Relaxed structures from a DFT study of atomic O adsorbed on amorphous Si3N4 with 4.3 F and 4.3 NH per nm²

They can include metastable forms and reference structures, such as a clean host or a free molecule. Learned potentials proposed many of the starting structures, and made any amorphous part.

A slab (F5H18N41Si31), relaxed in r2SCAN+rVV10 with the first 39 atoms held:
95
Lattice="10.7284 0 0 0.5929 10.8538 0 0 0 26" pbc="T T F"
H 2.188 4.547 5
H 5.754 2.33 5.18
H 10.494 4.261 5.169
H 3.997 7.335 5.398
H 6.981 8.052 5.417
H 3.483 2.948 5.589
H 6.258 10.457 5.727
H 5.228 4.859 5.786
Si 1.007 4.577 5.898
H 1.956 8.568 6.009
H 10.335 1.802 6.179
N 3.734 6.919 6.282
Si 5.192 1.868 6.478
N 3.711 2.662 6.536
N 8.811 6.255 6.483
H 2.967 10.382 6.474
N 5.474 0.144 6.553
H 8.732 0.884 6.606
H 11.187 8.916 6.608
N 0.959 6.191 6.706
Si 7.428 7.49 6.714
N 8.138 0.096 6.828
Si 4.791 5.75 6.882
Si 2.231 7.385 6.867
N 10.335 8.554 7.019
N 1.193 3.546 7.276
Si 10.277 6.88 7.401
N 3.258 10.443 7.433
Si 10.619 2.415 7.501
N 6.178 6.616 7.522
Si 6.697 0.455 7.707
N 6.376 2.136 7.84
Si 2.889 3.427 7.774
Si 9.291 9.658 7.783
Si 8.696 4.95 7.914
N 7.897 8.588 7.904
N 9.094 3.269 7.985
N 3.942 4.813 8.137
N 2.371 7.853 8.543
Si 2.252 0.794 8.61
N 0.529 1.138 8.552
Si 3.477 9.253 8.64
Si 7.525 3.037 8.782
N 9.783 5.965 8.797
N 7.252 4.734 8.851
N 3.05 2.265 8.993
N 4.956 8.571 9.024
Si 6.611 8.911 9.024
Si 6.387 6.167 9.215
N 7.05 10.534 9.327
N 9.606 10.586 9.321
N 3.414 10.561 9.795
Si 10.511 0.295 9.9
Si 3.905 4.924 9.887
Si 1.979 7.095 10.116
N 6.961 7.585 10.105
N 2.318 5.387 10.333
N 5.025 6.128 10.311
N 8.054 2.645 10.376
Si 10.032 5.799 10.463
Si 8.354 10.397 10.5
Si 3.621 2.687 10.581
N 0.95 9.71 10.595
N 11.101 7.102 10.723
Si 4.728 7.898 10.658
N 10.568 4.21 10.908
N 6.84 3.005 11.105
N 3.043 8.016 11.153
N 4.582 1.401 11.255
N 10.549 1.412 11.259
Si 9.569 2.832 11.265
N 8.929 8.908 11.326
Si 4.305 10.766 11.253
H 6.868 3.959 11.447
Si 1.468 4.36 11.447
Si 10.617 8.611 11.405
N 8.694 6.06 11.525
Si 7.906 7.556 11.502
N 2.224 2.826 11.628
N 5.243 9.34 11.584
Si 2.113 9.387 11.849
N 7.229 0.405 11.871
Si 6.122 1.693 11.949
Si 1.313 1.465 12.232
N 2.3 0.021 12.311
H 8.765 5.554 12.4
H 5.628 9.252 12.516
H 7.692 0.167 12.739
F 9.019 3.067 12.746
F 7.04 7.617 12.842
F 1.443 5.081 12.869
N 0.826 8.822 12.855
F 5.92 2.068 13.479
H 0.919 8.133 13.587
F 0.821 1.846 13.686
